Relaxed crystal structures

Ba2GdSbO6 (Fm-3m), relaxed in PBE:
{"group": "Fm-3m", "cell": {"a": 8.565}, "sites": [["Gd", "4a", 0, 0, 0], ["Sb", "4b", 0.5, 0.5, 0.5], ["Ba", "8c", 0.25, 0.25, 0.25], ["O", "24e", 0.2645, 0, 0]]}

Ba2GdBiO6 (R-3), relaxed in PBE:
{"group": "R-3", "cell": {"a": 6.186, "c": 15.002}, "sites": [["Gd", "3a", 0, 0, 0], ["Bi", "3b", 0, 0, 0.5], ["Ba", "6c", 0, 0, 0.2512], ["O", "18f", 0.2289, 0.3459, 0.0852]]}

GdGaTeO6 (P-31c), relaxed in PBE:
{"group": "P-31c", "cell": {"a": 5.179, "c": 10.035}, "sites": [["Gd", "2b", 0, 0, 0], ["Ga", "2c", "1/3", "2/3", 0.25], ["Te", "2d", "2/3", "1/3", 0.25], ["O", "12i", 0.3683, 0.0084, 0.141]]}

Cs2KGdH6 (Fm-3m), relaxed in PBE:
{"group": "Fm-3m", "cell": {"a": 9.766}, "sites": [["Gd", "4a", 0, 0, 0], ["K", "4b", 0.5, 0.5, 0.5], ["Cs", "8c", 0.25, 0.25, 0.25], ["H", "24e", 0.2268, 0, 0]]}

Cs5GdTe4 (I-4), relaxed in PBE:
{"group": "I-4", "cell": {"a": 8.859, "c": 14.652}, "sites": [["Gd", "2a", 0, 0, 0], ["Cs", "2c", 0, 0.5, 0.25], ["Te", "8g", 0.2045, 0.1889, 0.1152], ["Cs", "8g", 0.3684, 0.7696, 0.1254]]}

Cs5GdTe4 (Pmmn), relaxed in PBE:
{"group": "Pmmn", "origin": 2, "cell": {"a": 11.882, "b": 11.524, "c": 9.027}, "sites": [["Gd", "2a", 0.25, 0.25, 0.2135], ["Cs", "2b", 0.25, 0.75, 0.1648], ["Cs", "8g", 0.5566, 0.5115, 0.2608], ["Te", "4e", 0.25, 0.4692, 0.3936], ["Te", "4f", 0.4624, 0.25, 0.0328]]}

Cs5GdTe4 (P-4m2), relaxed in PBE:
{"group": "P-4m2", "cell": {"a": 11.787, "c": 8.884}, "sites": [["Gd", "1a", 0, 0, 0], ["Gd", "1c", 0.5, 0.5, 0.5], ["Cs", "2g", 0, 0.5, 0.8981], ["Cs", "4h", 0.29, 0.29, 0], ["Cs", "4i", 0.2128, 0.2128, 0.5], ["Te", "4j", 0.223, 0, 0.8343], ["Te", "4k", 0.2835, 0.5, 0.6794]]}
